Relaxed structures: Pm-3m SrHg(100) on Pm-3m CsPbBr3(100)

9 cells of SrHg(100) on 4 of CsPbBr3(100), with [001] along [010]; the film is strained by −0.7% and −0.7% in the plane and +0.7% along its normal. The learned potential PET-MAD placed the film on the substrate, for up to three pairs of terminations. DFT then relaxed up to 6 Å on each side of the interface, with the rest of the substrate held and the rest of the film rigid, and the same atoms of each slab alone.

The interface (48 Br, 16 Cs, 27 Hg, 16 Pb and 27 Sr atoms), relaxed in r2SCAN+rVV10:
134
Lattice="11.7609 0 0 0 11.7609 0 0 0 48" pbc="T T F"
Br 2.912 2.928 7.174
Br 8.793 2.928 7.174
Br 2.912 8.808 7.174
Br 8.793 8.808 7.174
Cs 5.874 5.877 7.825
Cs 11.755 5.877 7.825
Cs 5.874 11.757 7.825
Cs 11.755 11.757 7.825
Pb 2.93 2.939 10.07
Pb 8.81 2.939 10.07
Pb 2.93 8.819 10.07
Pb 8.81 8.819 10.07
Br 5.871 2.929 10.268
Br 11.752 2.929 10.268
Br 2.921 5.877 10.264
Br 8.802 5.877 10.264
Br 5.871 8.809 10.268
Br 11.752 8.809 10.268
Br 2.921 11.758 10.264
Br 8.802 11.758 10.264
Cs 0 0 13.144
Cs 5.88 0 13.144
Br 2.94 2.94 13.144
Br 8.821 2.94 13.144
Cs 0 5.88 13.144
Cs 5.88 5.88 13.144
Br 2.94 8.821 13.144
Br 8.821 8.821 13.144
Br 2.94 0 16.084
Br 8.821 0 16.084
Br 0 2.94 16.084
Pb 2.94 2.94 16.084
Br 5.88 2.94 16.084
Pb 8.821 2.94 16.084
Br 2.94 5.88 16.084
Br 8.821 5.88 16.084
Br 0 8.821 16.084
Pb 2.94 8.821 16.084
Br 5.88 8.821 16.084
Pb 8.821 8.821 16.084
Cs 0 0 19.024
Cs 5.88 0 19.024
Br 2.94 2.94 19.024
Br 8.821 2.94 19.024
Cs 0 5.88 19.024
Cs 5.88 5.88 19.024
Br 2.94 8.821 19.024
Br 8.821 8.821 19.024
Br 2.94 0 21.965
Br 8.821 0 21.965
Br 0 2.94 21.965
Pb 2.94 2.94 21.965
Br 5.88 2.94 21.965
Pb 8.821 2.94 21.965
Br 2.94 5.88 21.965
Br 8.821 5.88 21.965
Br 0 8.821 21.965
Pb 2.94 8.821 21.965
Br 5.88 8.821 21.965
Pb 8.821 8.821 21.965
Cs 5.911 0.003 24.406
Cs 5.895 5.907 24.386
Cs 11.693 0.054 24.549
Cs 0.008 5.846 24.453
Br 3.054 2.941 24.896
Br 8.778 2.92 24.909
Br 3.091 8.799 24.898
Br 8.711 8.834 24.904
Br 0.185 3.388 27.576
Br 0.146 8.212 27.571
Br 2.277 11.747 27.878
Br 9.606 11.651 28.104
Pb 2.892 2.829 28.331
Pb 9.181 8.602 28.323
Pb 2.842 8.905 28.316
Pb 9.228 3.079 28.395
Br 6.015 2.052 29.347
Br 5.995 9.742 29.337
Br 2.303 5.872 29.492
Br 6.008 5.908 29.585
Sr 0.109 0.029 30.301
Sr 4.025 0.018 30.816
Sr 8.005 0.01 30.756
Sr 0.098 3.965 30.806
Sr 0.094 7.825 30.809
Sr 4.119 3.979 31.276
Sr 7.881 4.009 31.264
Sr 4.11 7.819 31.268
Sr 7.873 7.802 31.285
Hg 1.954 1.869 32.65
Hg 10.028 1.872 32.64
Hg 1.947 9.935 32.642
Hg 10.037 9.932 32.646
Hg 9.997 5.905 32.938
Hg 5.994 1.95 33.208
Hg 2.057 5.904 33.221
Hg 5.991 9.86 33.203
Hg 5.988 5.904 33.451
Sr 0.119 0.025 34.765
Sr 3.955 0.025 34.873
Sr 8.04 0.024 34.873
Sr 0.105 3.883 34.873
Sr 0.105 7.923 34.878
Sr 3.986 3.894 35.033
Sr 8.019 3.91 35.005
Sr 3.986 7.918 35.029
Sr 8.018 7.902 35.012
Hg 2.078 1.984 36.955
Hg 5.998 1.984 36.955
Hg 9.918 1.984 36.955
Hg 2.078 5.904 36.955
Hg 5.998 5.904 36.955
Hg 9.918 5.904 36.955
Hg 2.078 9.824 36.955
Hg 5.998 9.824 36.955
Hg 9.918 9.824 36.955
Sr 0.116 0.018 38.91
Sr 4.036 0.018 38.91
Sr 7.957 0.018 38.91
Sr 0.116 3.938 38.91
Sr 4.036 3.938 38.91
Sr 7.957 3.938 38.91
Sr 0.116 7.859 38.91
Sr 4.036 7.859 38.91
Sr 7.957 7.859 38.91
Hg 2.077 1.975 40.808
Hg 5.997 1.975 40.808
Hg 9.918 1.975 40.808
Hg 2.077 5.896 40.808
Hg 5.997 5.896 40.808
Hg 9.918 5.896 40.808
Hg 2.077 9.816 40.808
Hg 5.997 9.816 40.808
Hg 9.918 9.816 40.808

The strained slab of Pm-3m SrHg(100) alone (27 Hg and 27 Sr atoms), relaxed in r2SCAN+rVV10:
54
Lattice="11.7609 0 0 0 11.7609 0 0 0 23.04" pbc="T T F"
Sr 0.119 0.034 6.651
Sr 4.039 0.034 6.651
Sr 7.96 0.034 6.651
Sr 0.119 3.954 6.651
Sr 4.039 3.954 6.651
Sr 7.96 3.954 6.651
Sr 0.119 7.875 6.651
Sr 4.039 7.875 6.651
Sr 7.96 7.875 6.651
Hg 2.079 1.997 8.526
Hg 5.999 1.997 8.526
Hg 9.919 1.997 8.526
Hg 2.079 5.918 8.526
Hg 5.999 5.918 8.526
Hg 9.919 5.918 8.526
Hg 2.079 9.838 8.526
Hg 5.999 9.838 8.526
Hg 9.919 9.838 8.526
Sr 0.118 0.034 10.559
Sr 4.038 0.034 10.559
Sr 7.958 0.034 10.559
Sr 0.118 3.954 10.559
Sr 4.038 3.954 10.559
Sr 7.958 3.954 10.559
Sr 0.118 7.875 10.559
Sr 4.038 7.875 10.559
Sr 7.958 7.875 10.559
Hg 2.077 1.996 12.537
Hg 5.997 1.996 12.537
Hg 9.917 1.996 12.537
Hg 2.077 5.916 12.537
Hg 5.997 5.916 12.537
Hg 9.917 5.916 12.537
Hg 2.077 9.837 12.537
Hg 5.997 9.837 12.537
Hg 9.917 9.837 12.537
Sr 0.115 0.03 14.491
Sr 4.035 0.03 14.491
Sr 7.956 0.03 14.491
Sr 0.115 3.951 14.491
Sr 4.035 3.951 14.491
Sr 7.956 3.951 14.491
Sr 0.115 7.871 14.491
Sr 4.035 7.871 14.491
Sr 7.956 7.871 14.491
Hg 2.076 1.988 16.389
Hg 5.996 1.988 16.389
Hg 9.917 1.988 16.389
Hg 2.076 5.908 16.389
Hg 5.996 5.908 16.389
Hg 9.917 5.908 16.389
Hg 2.076 9.828 16.389
Hg 5.996 9.828 16.389
Hg 9.917 9.828 16.389

The interface (48 Br, 16 Cs, 27 Hg, 16 Pb and 27 Sr atoms), relaxed in r2SCAN+rVV10:
134
Lattice="11.7609 0 0 0 11.7609 0 0 0 46.08" pbc="T T F"
Br 2.912 2.928 6.586
Br 8.793 2.928 6.586
Br 2.912 8.808 6.586
Br 8.793 8.808 6.586
Cs 5.874 5.877 7.237
Cs 11.755 5.877 7.237
Cs 5.874 11.757 7.237
Cs 11.755 11.757 7.237
Pb 2.93 2.939 9.482
Pb 8.81 2.939 9.482
Pb 2.93 8.819 9.482
Pb 8.81 8.819 9.482
Br 5.871 2.929 9.68
Br 11.752 2.929 9.68
Br 2.921 5.877 9.676
Br 8.802 5.877 9.676
Br 5.871 8.809 9.68
Br 11.752 8.809 9.68
Br 2.921 11.758 9.676
Br 8.802 11.758 9.676
Cs 0 0 12.556
Cs 5.88 0 12.556
Br 2.94 2.94 12.556
Br 8.821 2.94 12.556
Cs 0 5.88 12.556
Cs 5.88 5.88 12.556
Br 2.94 8.821 12.556
Br 8.821 8.821 12.556
Br 2.94 0 15.496
Br 8.821 0 15.496
Br 0 2.94 15.496
Pb 2.94 2.94 15.496
Br 5.88 2.94 15.496
Pb 8.821 2.94 15.496
Br 2.94 5.88 15.496
Br 8.821 5.88 15.496
Br 0 8.821 15.496
Pb 2.94 8.821 15.496
Br 5.88 8.821 15.496
Pb 8.821 8.821 15.496
Cs 0 0 18.436
Cs 5.88 0 18.436
Br 2.94 2.94 18.436
Br 8.821 2.94 18.436
Cs 0 5.88 18.436
Cs 5.88 5.88 18.436
Br 2.94 8.821 18.436
Br 8.821 8.821 18.436
Br 2.94 0 21.376
Br 8.821 0 21.376
Br 0 2.94 21.376
Pb 2.94 2.94 21.376
Br 5.88 2.94 21.376
Pb 8.821 2.94 21.376
Br 2.94 5.88 21.376
Br 8.821 5.88 21.376
Br 0 8.821 21.376
Pb 2.94 8.821 21.376
Br 5.88 8.821 21.376
Pb 8.821 8.821 21.376
Cs 5.923 11.745 23.935
Cs 5.832 6.107 23.968
Cs 11.728 5.642 24.055
Cs 0.034 11.619 24.132
Br 9.17 2.601 24.336
Br 2.597 2.69 24.319
Br 3.017 9.167 24.289
Br 8.813 9.167 24.294
Br 5.89 2.667 26.494
Br 8.402 5.895 26.535
Br 3.288 5.932 26.592
Br 11.755 8.332 26.656
Br 5.916 9.305 26.797
Pb 2.919 8.845 27.247
Pb 3.04 3.049 27.272
Pb 8.679 3.106 27.327
Br 11.737 3.799 27.332
Pb 8.823 8.719 27.302
Br 2.051 0.068 27.558
Br 9.361 11.747 28.042
Hg 11.465 5.989 29.494
Hg 11.683 1.712 29.56
Hg 7.17 5.654 29.604
Hg 11.662 9.299 29.585
Hg 3.77 5.809 29.663
Hg 6.988 1.894 29.752
Hg 6.97 9.279 29.792
Hg 3.784 1.746 29.976
Hg 3.705 9.404 30.099
Sr 9.368 11.467 31.207
Sr 9.381 3.674 31.545
Sr 1.587 3.709 31.601
Sr 9.371 7.581 31.584
Sr 1.584 11.483 31.603
Sr 5.467 3.748 31.756
Sr 1.576 7.564 31.75
Sr 5.488 7.506 31.909
Sr 5.5 11.481 31.875
Hg 3.455 1.711 33.647
Hg 7.549 1.695 33.599
Hg 11.316 1.681 33.568
Hg 11.327 5.586 33.624
Hg 11.29 9.597 33.59
Hg 7.534 5.595 33.69
Hg 3.479 9.557 33.703
Hg 7.549 9.562 33.669
Hg 3.466 5.591 33.761
Sr 1.561 3.658 35.66
Sr 5.481 3.658 35.66
Sr 9.402 3.658 35.66
Sr 1.561 7.578 35.66
Sr 5.481 7.578 35.66
Sr 9.402 7.578 35.66
Sr 1.561 11.498 35.66
Sr 5.481 11.498 35.66
Sr 9.402 11.498 35.66
Hg 3.521 1.699 37.699
Hg 7.441 1.699 37.699
Hg 11.361 1.699 37.699
Hg 3.521 5.62 37.699
Hg 7.441 5.62 37.699
Hg 11.361 5.62 37.699
Hg 3.521 9.54 37.699
Hg 7.441 9.54 37.699
Hg 11.361 9.54 37.699
Sr 1.561 3.656 39.573
Sr 5.481 3.656 39.573
Sr 9.402 3.656 39.573
Sr 1.561 7.576 39.573
Sr 5.481 7.576 39.573
Sr 9.402 7.576 39.573
Sr 1.561 11.497 39.573
Sr 5.481 11.497 39.573
Sr 9.402 11.497 39.573

The strained slab of Pm-3m SrHg(100) alone (27 Hg and 27 Sr atoms), relaxed in r2SCAN+rVV10:
54
Lattice="11.7609 0 0 0 11.7609 0 0 0 23.04" pbc="T T F"
Hg 3.523 1.709 6.608
Hg 7.444 1.709 6.608
Hg 11.364 1.709 6.608
Hg 3.523 5.629 6.608
Hg 7.444 5.629 6.608
Hg 11.364 5.629 6.608
Hg 3.523 9.549 6.608
Hg 7.444 9.549 6.608
Hg 11.364 9.549 6.608
Sr 1.563 3.67 8.501
Sr 5.484 3.67 8.501
Sr 9.404 3.67 8.501
Sr 1.563 7.591 8.501
Sr 5.484 7.591 8.501
Sr 9.404 7.591 8.501
Sr 1.563 11.511 8.501
Sr 5.484 11.511 8.501
Sr 9.404 11.511 8.501
Hg 3.523 1.712 10.495
Hg 7.443 1.712 10.495
Hg 11.364 1.712 10.495
Hg 3.523 5.632 10.495
Hg 7.443 5.632 10.495
Hg 11.364 5.632 10.495
Hg 3.523 9.552 10.495
Hg 7.443 9.552 10.495
Hg 11.364 9.552 10.495
Sr 1.563 3.671 12.479
Sr 5.483 3.671 12.479
Sr 9.404 3.671 12.479
Sr 1.563 7.591 12.479
Sr 5.483 7.591 12.479
Sr 9.404 7.591 12.479
Sr 1.563 11.512 12.479
Sr 5.483 11.512 12.479
Sr 9.404 11.512 12.479
Hg 3.523 1.713 14.517
Hg 7.443 1.713 14.517
Hg 11.364 1.713 14.517
Hg 3.523 5.633 14.517
Hg 7.443 5.633 14.517
Hg 11.364 5.633 14.517
Hg 3.523 9.553 14.517
Hg 7.443 9.553 14.517
Hg 11.364 9.553 14.517
Sr 1.563 3.669 16.391
Sr 5.483 3.669 16.391
Sr 9.404 3.669 16.391
Sr 1.563 7.59 16.391
Sr 5.483 7.59 16.391
Sr 9.404 7.59 16.391
Sr 1.563 11.51 16.391
Sr 5.483 11.51 16.391
Sr 9.404 11.51 16.391

The interface (48 Br, 16 Cs, 27 Hg, 16 Pb and 27 Sr atoms), relaxed in r2SCAN+rVV10:
134
Lattice="11.7609 0 0 0 11.7609 0 0 0 48" pbc="T T F"
Pb 2.93 2.936 7.419
Pb 8.811 2.936 7.419
Pb 2.93 8.816 7.419
Pb 8.811 8.816 7.419
Br 5.873 2.933 7.785
Br 11.753 2.933 7.785
Br 2.932 5.874 7.785
Br 8.812 5.874 7.785
Br 5.873 8.814 7.785
Br 11.753 8.814 7.785
Br 2.932 11.754 7.785
Br 8.812 11.754 7.785
Br 2.932 2.935 10.248
Br 8.812 2.935 10.248
Br 2.932 8.816 10.248
Br 8.812 8.816 10.248
Cs 5.879 5.877 10.267
Cs 11.76 5.877 10.267
Cs 5.879 11.757 10.267
Cs 11.76 11.757 10.267
Br 2.94 0 13.244
Br 8.821 0 13.244
Br 0 2.94 13.244
Pb 2.94 2.94 13.244
Br 5.88 2.94 13.244
Pb 8.821 2.94 13.244
Br 2.94 5.88 13.244
Br 8.821 5.88 13.244
Br 0 8.821 13.244
Pb 2.94 8.821 13.244
Br 5.88 8.821 13.244
Pb 8.821 8.821 13.244
Cs 0 0 16.184
Cs 5.88 0 16.184
Br 2.94 2.94 16.184
Br 8.821 2.94 16.184
Cs 0 5.88 16.184
Cs 5.88 5.88 16.184
Br 2.94 8.821 16.184
Br 8.821 8.821 16.184
Br 2.94 0 19.125
Br 8.821 0 19.125
Br 0 2.94 19.125
Pb 2.94 2.94 19.125
Br 5.88 2.94 19.125
Pb 8.821 2.94 19.125
Br 2.94 5.88 19.125
Br 8.821 5.88 19.125
Br 0 8.821 19.125
Pb 2.94 8.821 19.125
Br 5.88 8.821 19.125
Pb 8.821 8.821 19.125
Cs 0 0 22.065
Cs 5.88 0 22.065
Br 2.94 2.94 22.065
Br 8.821 2.94 22.065
Cs 0 5.88 22.065
Cs 5.88 5.88 22.065
Br 2.94 8.821 22.065
Br 8.821 8.821 22.065
Br 8.808 11.759 24.562
Br 11.759 2.914 24.691
Br 2.925 5.877 24.675
Br 8.779 5.879 24.723
Br 11.758 8.844 24.687
Br 5.849 2.914 24.757
Br 5.849 8.832 24.764
Br 2.924 11.757 24.92
Pb 8.807 2.913 24.968
Pb 8.807 8.844 24.967
Pb 2.907 2.953 25.192
Pb 2.906 8.799 25.198
Cs 5.816 5.87 26.802
Cs 11.753 5.882 26.76
Cs 5.977 11.755 26.893
Cs 11.646 11.759 26.872
Br 8.788 2.096 28.214
Br 8.805 9.661 28.211
Br 3.572 1.95 29.082
Br 3.564 9.817 29.086
Sr 9.263 -0.001 30.666
Sr 9.299 3.877 30.73
Sr 9.298 7.882 30.731
Sr 1.529 3.889 30.851
Sr 1.527 7.872 30.853
Sr 5.351 7.873 30.949
Sr 1.578 0 30.974
Sr 5.352 3.889 30.951
Sr 5.271 0.001 31.091
Hg 11.253 1.944 32.648
Hg 11.267 5.88 32.638
Hg 11.253 9.817 32.649
Hg 7.361 1.946 32.744
Hg 3.407 5.88 32.742
Hg 7.37 5.881 32.678
Hg 7.36 9.814 32.742
Hg 3.41 1.976 33.064
Hg 3.41 9.785 33.065
Sr 9.311 -0.001 34.733
Sr 9.311 3.916 34.73
Sr 9.311 7.845 34.729
Sr 1.417 0 34.829
Sr 1.423 3.938 34.779
Sr 5.407 3.937 34.806
Sr 1.423 7.822 34.779
Sr 5.408 7.822 34.806
Sr 5.412 0 34.867
Hg 3.421 1.959 36.809
Hg 7.341 1.959 36.809
Hg 11.261 1.959 36.809
Hg 3.421 5.88 36.809
Hg 7.341 5.88 36.809
Hg 11.261 5.88 36.809
Hg 3.421 9.8 36.809
Hg 7.341 9.8 36.809
Hg 11.261 9.8 36.809
Sr 1.459 3.914 38.764
Sr 5.379 3.914 38.764
Sr 9.299 3.914 38.764
Sr 1.459 7.834 38.764
Sr 5.379 7.834 38.764
Sr 9.299 7.834 38.764
Sr 1.459 11.755 38.764
Sr 5.379 11.755 38.764
Sr 9.299 11.755 38.764
Hg 3.42 1.951 40.662
Hg 7.34 1.951 40.662
Hg 11.26 1.951 40.662
Hg 3.42 5.871 40.662
Hg 7.34 5.871 40.662
Hg 11.26 5.871 40.662
Hg 3.42 9.791 40.662
Hg 7.34 9.791 40.662
Hg 11.26 9.791 40.662
